Relaxed point defects in Mg4SSe3 (P-6m2)

Each is one defect in a periodic cell, named by the atoms that it adds and removes. Nearby atoms may have rearranged, and its site needn't be the most stable one. Unless it was free, the lattice is the bulk crystal's, which may come from another functional.

One Se vacancy (Mg64S16Se47, charge +2), relaxed in r2SCAN+rVV10:
127
Lattice="0 0 12.6745 15.1352 0 0 7.5676 13.1075 0" pbc="T T T"
S 3.765 2.171 0
S 7.565 2.175 0
S 11.364 2.17 0
S 15.132 2.184 0
S 5.677 5.464 0
S 9.452 5.463 0
S 13.26 5.454 0
S 17.004 5.455 0
S 7.564 8.735 0
S 11.358 8.743 0
S 15.132 8.738 0
S 18.907 8.743 0
S 9.461 12.036 0
S 13.241 12.015 0
S 17.024 12.015 0
S 20.804 12.036 0
Mg 15.132 0.003 1.499
Mg 5.699 3.269 1.506
Mg 9.429 3.268 1.506
Mg 13.242 3.274 1.499
Mg 17.021 3.275 1.499
Mg 7.564 6.554 1.512
Mg 11.341 6.579 1.506
Mg 15.132 6.557 1.52
Mg 18.922 6.579 1.506
Mg 9.476 9.811 1.506
Mg 13.251 9.835 1.521
Mg 17.013 9.835 1.521
Mg 20.788 9.811 1.506
Mg 11.352 13.105 1.52
Mg 15.132 13.094 1.521
Mg 18.912 13.104 1.52
Se 5.664 1.098 3.128
Se 9.464 1.097 3.128
Se 3.83 4.395 3.061
Se 7.564 4.373 3.123
Se 11.298 4.395 3.061
Se 5.676 7.642 3.123
Se 9.451 7.642 3.123
Se 13.237 7.634 3.128
Se 17.025 7.634 3.128
Se 7.564 10.866 3.062
Se 11.339 10.925 3.127
Se 15.132 10.921 3.128
Se 18.925 10.925 3.128
Se 1.851 1.112 3.2
Se 13.277 1.112 3.201
Se 15.131 4.325 3.198
Mg 2.079 3.386 4.605
Mg 13.049 3.385 4.605
Mg 7.565 12.887 4.606
Mg 5.695 3.286 4.72
Mg 9.432 3.285 4.72
Mg 3.799 6.568 4.72
Mg 7.564 6.554 4.73
Mg 11.328 6.568 4.72
Mg 15.131 6.567 4.722
Mg 5.668 9.806 4.72
Mg 9.46 9.806 4.72
Mg 13.244 9.832 4.726
Mg 17.02 9.831 4.727
Mg 11.362 13.099 4.723
Mg 15.132 13.103 4.726
Mg 18.902 13.098 4.723
Se 3.714 2.195 6.338
Se 7.564 2.177 6.338
Se 11.414 2.194 6.337
Se 13.264 5.397 6.338
Se 16.999 5.397 6.337
Se 5.662 5.455 6.338
Se 9.466 5.454 6.337
Se 11.355 8.741 6.337
Se 15.132 8.727 6.338
Se 18.909 8.741 6.338
Se 7.564 8.751 6.338
Se 13.232 12.021 6.338
Se 17.032 12.02 6.337
Se 9.414 12.068 6.337
Se 20.85 12.068 6.338
Mg 7.564 6.554 7.945
Mg 13.244 9.832 7.949
Mg 17.02 9.831 7.949
Mg 15.132 13.103 7.949
Mg 5.695 3.286 7.955
Mg 9.433 3.285 7.955
Mg 3.799 6.568 7.955
Mg 11.328 6.568 7.955
Mg 15.131 6.567 7.953
Mg 5.668 9.806 7.955
Mg 9.46 9.806 7.955
Mg 11.362 13.099 7.952
Mg 18.902 13.098 7.952
Mg 2.079 3.386 8.07
Mg 13.049 3.385 8.07
Mg 7.565 12.887 8.069
Se 1.851 1.112 9.475
Se 5.664 1.098 9.547
Se 9.464 1.097 9.547
Se 13.277 1.112 9.474
Se 15.131 4.325 9.477
Se 13.237 7.634 9.547
Se 17.025 7.634 9.547
Se 11.339 10.925 9.548
Se 15.132 10.921 9.547
Se 18.925 10.925 9.547
Se 3.83 4.395 9.614
Se 7.564 4.373 9.552
Se 11.298 4.395 9.614
Se 5.676 7.642 9.552
Se 9.452 7.642 9.552
Se 7.564 10.866 9.613
Mg 15.133 0.003 11.176
Mg 5.699 3.269 11.169
Mg 9.429 3.268 11.169
Mg 13.242 3.274 11.176
Mg 17.021 3.275 11.176
Mg 7.564 6.554 11.163
Mg 11.341 6.579 11.169
Mg 15.132 6.557 11.155
Mg 18.923 6.579 11.169
Mg 9.476 9.811 11.169
Mg 13.251 9.835 11.153
Mg 17.013 9.835 11.154
Mg 20.788 9.811 11.169
Mg 11.352 13.105 11.155
Mg 15.132 13.094 11.154
Mg 18.912 13.104 11.155

One Mg vacancy (Mg63S16Se48, charge -2), relaxed in r2SCAN+rVV10:
127
Lattice="0 0 12.6745 15.1352 0 0 7.5676 13.1075 0" pbc="T T T"
S 3.785 2.187 0
S 7.568 2.189 0.001
S 11.351 2.187 0
S 5.679 5.461 0.001
S 9.458 5.462 0.001
S 13.238 5.478 0.003
S 17.034 5.478 0.003
S 7.568 8.738 0
S 11.361 8.726 0.003
S 15.136 8.74 0.002
S 18.911 8.727 0.003
S 13.259 12.014 0.003
S 17.012 12.015 0.003
Mg 13.291 3.202 1.528
Mg 16.981 3.202 1.528
Mg 5.662 3.269 1.524
Mg 9.474 3.27 1.524
Mg 15.136 6.539 1.518
Mg 7.568 6.57 1.524
Mg 11.355 6.556 1.521
Mg 18.916 6.556 1.521
Mg 13.229 9.839 1.518
Mg 17.041 9.84 1.518
Mg 9.417 9.909 1.527
Mg 20.852 9.91 1.527
Mg 11.263 13.105 1.528
Mg 15.135 13.104 1.521
Mg 19.008 13.106 1.527
Se 5.676 1.086 3.118
Se 9.459 1.087 3.118
Se 3.779 4.372 3.118
Se 7.567 4.368 3.124
Se 11.356 4.372 3.118
Se 15.135 4.372 3.139
Se 5.67 7.648 3.118
Se 9.465 7.648 3.118
Se 13.251 7.65 3.125
Se 17.02 7.65 3.125
Se 11.353 10.92 3.139
Se 15.135 10.914 3.125
Se 18.917 10.921 3.139
Se 1.928 1.113 3.164
Se 13.208 1.114 3.164
Se 7.568 10.88 3.163
Mg 0 -0.001 4.527
Mg 3.753 0.032 4.73
Mg 7.568 0.004 4.723
Mg 11.383 0.033 4.73
Mg 1.905 3.234 4.73
Mg 13.232 3.234 4.73
Mg 5.67 3.274 4.724
Mg 9.466 3.274 4.724
Mg 15.136 6.539 4.73
Mg 3.787 6.552 4.723
Mg 7.568 6.56 4.723
Mg 11.349 6.552 4.723
Mg 5.72 9.842 4.73
Mg 9.416 9.842 4.73
Mg 13.23 9.839 4.731
Mg 17.041 9.84 4.731
Se 7.568 2.189 6.34
Se 15.136 2.171 6.346
Se 5.679 5.462 6.34
Se 9.458 5.462 6.34
Se 13.235 5.455 6.332
Se 17.037 5.455 6.332
Se 11.34 8.736 6.332
Se 15.136 8.74 6.331
Se 18.932 8.736 6.332
Se 9.446 12.024 6.345
Se 13.241 12.029 6.332
Se 17.031 12.03 6.332
Se 20.826 12.025 6.344
Se 3.808 2.199 6.374
Se 11.328 2.2 6.374
Se 7.568 8.711 6.373
Mg 11.354 6.556 7.946
Mg 15.136 6.55 7.932
Mg 18.917 6.556 7.946
Mg 13.24 9.833 7.931
Mg 17.031 9.834 7.931
Mg 15.136 13.105 7.945
Mg 0.001 0 7.994
Mg 3.752 0.006 7.953
Mg 11.384 0.007 7.953
Mg 1.881 3.247 7.954
Mg 13.255 3.247 7.953
Mg 5.677 3.278 7.958
Mg 9.459 3.278 7.958
Mg 7.568 6.553 7.958
Mg 5.697 9.856 7.953
Mg 9.439 9.856 7.953
Se 15.135 4.398 9.516
Se 13.251 7.65 9.547
Se 17.02 7.65 9.547
Se 11.376 10.908 9.515
Se 15.135 10.914 9.547
Se 18.895 10.909 9.515
Se 1.881 1.086 9.583
Se 5.676 1.084 9.56
Se 9.459 1.084 9.56
Se 13.255 1.087 9.582
Se 3.777 4.374 9.56
Se 7.568 4.369 9.56
Se 11.359 4.374 9.56
Se 5.668 7.649 9.56
Se 9.467 7.649 9.56
Se 7.568 10.934 9.58
Mg 5.662 3.269 11.163
Mg 9.474 3.269 11.163
Mg 13.281 3.284 11.16
Mg 16.991 3.284 11.159
Mg 7.568 6.57 11.163
Mg 11.361 6.559 11.163
Mg 15.136 6.551 11.161
Mg 18.911 6.56 11.163
Mg 13.241 9.833 11.161
Mg 17.03 9.833 11.161
Mg 9.484 9.86 11.159
Mg 20.787 9.86 11.159
Mg 11.34 13.073 11.159
Mg 15.136 13.098 11.163
Mg 18.932 13.073 11.159
Mg 0.001 0.002 11.575
S 15.136 2.305 12.626
S 9.564 11.957 12.626
S 20.707 11.957 12.625
